Relaxed point defects in BaSr2Nb6F20 (P21/m)

Each is one defect in a periodic cell, named by the atoms that it adds and removes. Nearby atoms may have rearranged, and its site needn't be the most stable one. Unless it was free, the lattice is the bulk crystal's, which may come from another functional.

One Nb vacancy (Ba6F120Nb35Sr12, net moment 1 μB), relaxed in r2SCAN:
173
Lattice="-0.0324 0 -14.1842 12.3265 0 -21.2482 -0.0649 -15.8338 -28.3684" pbc="T T T"
F 11.303 -15.797 -61.014
F 10.959 -15.775 -57.213
F 9.927 -15.717 -54.469
F 7.087 -15.794 -53.979
Ba 10.428 -11.83 -52.961
F 11.89 -13.483 -51.369
F 11.982 -10.395 -51.231
F 9.284 -13.401 -50.755
F 6.851 -15.719 -50.245
Nb 10.754 -14.794 -50.141
Sr 7.905 -11.973 -49.348
F 10.853 -13.426 -48.523
F 10.919 -10.351 -48.473
F 5.945 -15.524 -47.497
F 8.345 -10.607 -47.303
F 8.233 -13.087 -47.217
F 3.094 -15.625 -46.88
F 11.21 -7.778 -46.873
Sr 10.325 -11.841 -46.417
Ba 6.36 -11.692 -45.874
F 10.533 -13.259 -44.464
F 7.79 -13.428 -44.288
F 10.609 -10.539 -44.238
F 7.879 -10.343 -44.094
F 5.178 -13.334 -43.813
Nb 9.308 -14.702 -43.571
Nb 9.375 -9.041 -43.398
F 2.805 -15.739 -43.057
Nb 6.597 -14.737 -43.122
F 11.026 -7.906 -42.889
Sr 11.844 -12.006 -42.397
F 9.711 -13.347 -41.958
Nb 9.618 -6.723 -41.94
F 9.754 -10.29 -41.709
F 6.723 -13.364 -41.526
F 11.056 -5.296 -41.363
F 6.815 -10.286 -41.34
Nb 8.333 -14.646 -41.005
Nb 8.368 -8.925 -40.85
F 1.848 -15.68 -40.317
F 4.117 -13.066 -40.335
F 9.968 -7.771 -40.195
F 7.107 -7.727 -39.723
F 8.398 -13.121 -39.56
Sr 6.07 -11.733 -39.452
F 8.384 -10.3 -39.272
Ba 2.334 -11.748 -38.933
F 12.075 -5.465 -38.592
F 5.153 -9.369 -38.456
F 12.086 -2.68 -38.394
F 6.23 -13.448 -37.793
F 10.457 -7.988 -37.672
F 3.515 -13.632 -37.406
Nb 12.063 -6.846 -37.01
F 6.561 -10.895 -36.901
Nb 12.109 -1.191 -36.91
Nb 5.145 -14.738 -36.626
F 0.912 -13.531 -36.59
F 3.946 -10.979 -36.588
F 6.563 -7.716 -36.612
F 9.401 -10.521 -36.498
Nb 5.301 -9.343 -36.535
F 10.657 -5.496 -36.16
Nb 2.444 -14.821 -36.033
Nb 10.797 -9.055 -35.936
F 10.772 -2.518 -35.933
Sr 8.595 -3.832 -35.493
F 5.661 -13.311 -35.096
F 9.374 -7.865 -35.005
F 5.824 -10.057 -34.604
F 6.83 -5.26 -34.569
F 2.573 -13.377 -34.477
Nb 11.037 -6.743 -34.467
Nb 11.176 -1.149 -34.33
F 2.772 -10.072 -34.166
Nb 4.29 -14.547 -34.023
Nb 4.351 -8.715 -33.93
F 9.807 -5.257 -33.617
F 5.872 -7.429 -33.499
F 9.948 -2.571 -33.407
F -0.049 -13.116 -33.159
F -0.016 -10.641 -33.214
F 4.326 -12.914 -32.633
Sr 1.98 -11.84 -32.402
F 4.552 -9.931 -32.267
F 7.897 -5.461 -31.481
Sr 10.13 -3.984 -31.434
F 7.847 -2.677 -31.344
F 9.202 -8.001 -30.989
F 6.352 -7.964 -30.572
F 12.292 -2.781 -30.596
F 12.049 -5.242 -30.55
F 2.297 -13.256 -30.393
F 2.357 -10.548 -30.233
Nb 7.929 -6.808 -29.874
Nb 7.909 -1.166 -29.879
Nb 1.134 -14.702 -29.402
F 5.297 -10.464 -29.441
F 9.477 -5.431 -29.41
F 9.575 -2.412 -29.406
Nb 1.159 -9.085 -29.294
F 6.526 -5.448 -29
F 6.519 -2.46 -28.92
Nb 6.677 -9.003 -28.803
F 2.801 -7.934 -28.806
Sr 3.658 -11.933 -28.372
Sr 4.416 -3.944 -28.416
F 1.552 -13.337 -27.808
F 5.282 -7.825 -27.82
Nb 1.404 -6.779 -27.803
Nb 9.661 -1.068 -27.769
F 1.501 -10.365 -27.63
Nb 6.932 -6.696 -27.31
Nb 6.947 -1.112 -27.317
F 2.83 -5.36 -27.133
F 11.118 -2.467 -27.139
Nb 0.211 -14.659 -26.818
Nb 0.145 -8.983 -26.737
F 8.439 -5.377 -26.635
F 8.481 -2.354 -26.539
F 4.081 -10.621 -26.427
F 5.707 -5.243 -26.383
F 5.748 -2.538 -26.38
F 1.685 -7.778 -26.022
F 0.263 -13.155 -25.347
F 0.145 -10.384 -25.175
Ba 10.036 -3.953 -24.94
Sr 6.265 -3.779 -24.336
F 3.798 -2.875 -24.138
F 2.445 -9.207 -23.874
F 8.265 -2.612 -23.452
F 8.176 -5.094 -23.448
F 10.481 -0.161 -23.425
F 5.293 -5.257 -22.698
Nb 3.8 -1.266 -22.714
F 3.945 -7.485 -22.612
F 5.54 -2.401 -22.267
F 2.371 -5.241 -22.244
F 1.393 -10.812 -22.046
Nb 2.751 -9.312 -21.97
F 1.469 -7.724 -21.669
F 2.449 -2.495 -21.658
Sr 0.294 -3.897 -21.365
Nb 5.452 -6.509 -21.179
Nb 2.897 -6.521 -20.776
Nb 5.63 -0.997 -20.692
F 9.491 -0.12 -20.686
F 7.091 -2.399 -20.071
Nb 2.931 -1.082 -20.12
F 4.324 -5.236 -19.896
F 1.734 -5.278 -19.633
F 4.527 -2.225 -19.349
F 1.781 -2.525 -19.128
F 3.019 -7.466 -18.9
Ba 5.82 -4.087 -17.916
Sr 2.003 -4.056 -17.284
F 1.039 -8.016 -16.872
F 9.197 -0.048 -16.895
F 4.004 -5.279 -16.418
F 4.016 -2.811 -16.394
F 6.305 -0.11 -16.401
F 1.338 -5.513 -15.293
F 1.429 -2.442 -15.188
F 5.302 -0.047 -13.688
Nb 1.556 -1.071 -13.58
F 2.992 -2.473 -12.975
F 0.213 -5.45 -12.492
F 0.409 -2.374 -12.347
Ba 1.735 -4.192 -10.627
F 4.999 -0.21 -9.857
F 2.133 -0.302 -9.223
F 1.229 -0.101 -6.473
F 1.004 -0.05 -2.719
